Relaxed structures: I4/mcm SrS2(112) on Fm-3m MgO(100)

1 cell of SrS2(112) on 6 of MgO(100), with [11-1] along [011]; the film is strained by +2.9% and +2.7% in the plane and −1.6% along its normal. The learned potential PET-MAD placed the film on the substrate, for up to three pairs of terminations. DFT then relaxed up to 6 Å on each side of the interface, with the rest of the substrate held and the rest of the film rigid, and the same atoms of each slab alone.

The interface (54 Mg, 54 O, 28 S and 14 Sr atoms), relaxed in r2SCAN+rVV10:
150
Lattice="5.9181 0 0 0 8.8772 0 0 0 50.4" pbc="T T F"
Mg 2.956 0 6.68
Mg 5.915 0 6.68
O 1.477 1.479 6.664
O 4.436 1.479 6.664
Mg 2.956 2.959 6.68
Mg 5.915 2.959 6.68
O 1.477 4.438 6.664
O 4.436 4.438 6.664
Mg 2.956 5.918 6.68
Mg 5.915 5.918 6.68
O 1.477 7.397 6.664
O 4.436 7.397 6.664
O 2.956 -0.001 8.787
O 5.915 -0.001 8.787
Mg 1.477 1.479 8.768
Mg 4.436 1.479 8.768
O 2.956 2.958 8.787
O 5.915 2.958 8.787
Mg 1.477 4.439 8.768
Mg 4.436 4.439 8.768
O 2.956 5.918 8.787
O 5.915 5.918 8.787
Mg 1.477 7.397 8.768
Mg 4.436 7.397 8.768
Mg 2.957 0 10.863
Mg 5.916 0 10.863
O 1.478 1.479 10.88
O 4.437 1.479 10.88
Mg 2.957 2.959 10.863
Mg 5.916 2.959 10.863
O 1.478 4.438 10.88
O 4.437 4.438 10.88
Mg 2.957 5.918 10.863
Mg 5.916 5.918 10.863
O 1.478 7.397 10.88
O 4.437 7.397 10.88
O 0 0 12.963
O 2.959 0 12.963
Mg 1.48 1.48 12.963
Mg 4.439 1.48 12.963
O 0 2.959 12.963
O 2.959 2.959 12.963
Mg 1.48 4.439 12.963
Mg 4.439 4.439 12.963
O 0 5.918 12.963
O 2.959 5.918 12.963
Mg 1.48 7.398 12.963
Mg 4.439 7.398 12.963
Mg 0 0 15.055
Mg 2.959 0 15.055
O 1.48 1.48 15.055
O 4.439 1.48 15.055
Mg 0 2.959 15.055
Mg 2.959 2.959 15.055
O 1.48 4.439 15.055
O 4.439 4.439 15.055
Mg 0 5.918 15.055
Mg 2.959 5.918 15.055
O 1.48 7.398 15.055
O 4.439 7.398 15.055
O 0 0 17.148
O 2.959 0 17.148
Mg 1.48 1.48 17.148
Mg 4.439 1.48 17.148
O 0 2.959 17.148
O 2.959 2.959 17.148
Mg 1.48 4.439 17.148
Mg 4.439 4.439 17.148
O 0 5.918 17.148
O 2.959 5.918 17.148
Mg 1.48 7.398 17.148
Mg 4.439 7.398 17.148
O 1.476 1.48 19.243
O 4.441 1.48 19.239
Mg 2.965 2.963 19.245
Mg 5.911 2.965 19.245
O 4.44 4.443 19.243
O 4.44 7.393 19.243
Mg 2.965 8.873 19.245
Mg 5.911 8.872 19.245
O 1.477 4.444 19.256
Mg 2.964 5.918 19.253
Mg 5.912 5.918 19.25
O 1.477 7.393 19.256
Mg 1.466 1.48 21.304
Mg 4.449 1.48 21.349
O 2.982 2.963 21.323
O 5.894 2.967 21.35
O 2.982 8.873 21.322
O 5.894 8.87 21.349
Mg 1.47 4.447 21.354
Mg 4.444 4.44 21.363
O 2.986 5.918 21.364
O 5.89 5.918 21.384
Mg 1.47 7.39 21.354
Mg 4.445 7.397 21.363
O 1.49 1.48 23.297
Mg 2.904 0.026 23.367
Mg 2.903 2.933 23.369
O 1.5 4.431 23.389
O 1.5 7.406 23.388
Mg 0.066 0.02 23.491
Mg 0.066 2.939 23.49
Mg 2.921 5.919 23.465
O 4.419 1.479 23.581
Mg 0.051 5.919 23.562
O 4.399 4.39 23.662
O 4.4 7.446 23.66
S 0.199 5.924 26.089
S 1.113 0.419 26.194
S 1.115 2.545 26.193
Sr 4.213 3.705 26.292
Sr 4.21 8.141 26.295
S 2.115 5.921 26.922
S 3.645 1.485 28.34
Sr 1.508 3.724 29.041
Sr 1.507 8.121 29.04
S 4.455 4.863 29.124
S 4.455 6.982 29.126
S 5.27 1.482 29.705
S 1.052 5.924 31.193
S 1.858 0.42 31.869
S 1.864 2.547 31.872
Sr 4.822 3.697 31.869
Sr 4.819 8.146 31.872
S 2.67 5.92 32.548
S 4.372 1.485 34.007
Sr 2.221 3.708 34.686
S 5.178 4.859 34.683
S 5.184 6.985 34.686
Sr 2.223 8.136 34.683
S 0.072 1.481 35.362
S 1.773 5.924 36.821
S 2.58 0.42 37.497
S 2.586 2.547 37.499
Sr 5.543 3.697 37.497
Sr 5.541 8.146 37.499
S 3.392 5.92 38.175
S 5.077 1.485 39.627
Sr 2.954 3.705 40.33
S 0.015 4.864 40.293
S 0.02 6.977 40.295
Sr 2.957 8.143 40.327
S 0.769 1.484 41.004
S 2.601 5.928 42.502
Sr 0.258 3.738 43.032
Sr 0.257 8.109 43.031
S 3.291 0.426 43.136
S 3.295 2.55 43.137
S 4.293 5.923 43.77

The strained slab of I4/mcm SrS2(112) alone (28 S and 14 Sr atoms), relaxed in r2SCAN+rVV10:
42
Lattice="5.9181 0 0 0 8.8772 0 0 0 32" pbc="T T F"
S 0.154 5.926 6.94
S 1.149 0.42 7.558
S 1.152 2.554 7.559
Sr 4.191 3.736 7.657
Sr 4.189 8.114 7.658
S 1.875 5.925 8.186
S 3.68 1.487 9.671
Sr 1.49 3.706 10.347
Sr 1.489 8.143 10.346
S 4.428 4.866 10.399
S 4.429 6.983 10.4
S 5.288 1.484 11.054
S 1.05 5.925 12.509
S 1.857 0.421 13.185
S 1.862 2.548 13.188
Sr 4.82 3.698 13.185
Sr 4.817 8.148 13.188
S 2.669 5.921 13.864
S 4.37 1.486 15.323
Sr 2.219 3.709 16.002
S 5.176 4.86 15.999
S 5.182 6.986 16.002
Sr 2.222 8.137 15.999
S 0.07 1.482 16.677
S 1.772 5.925 18.137
S 2.578 0.421 18.812
S 2.584 2.548 18.815
Sr 5.542 3.698 18.812
Sr 5.539 8.148 18.815
S 3.39 5.921 19.491
S 5.075 1.486 20.942
Sr 2.952 3.706 21.645
S 0.013 4.865 21.609
S 0.018 6.978 21.611
Sr 2.955 8.144 21.643
S 0.767 1.484 22.32
S 2.599 5.929 23.817
Sr 0.256 3.739 24.348
Sr 0.256 8.11 24.347
S 3.289 0.427 24.451
S 3.294 2.551 24.452
S 4.291 5.924 25.086
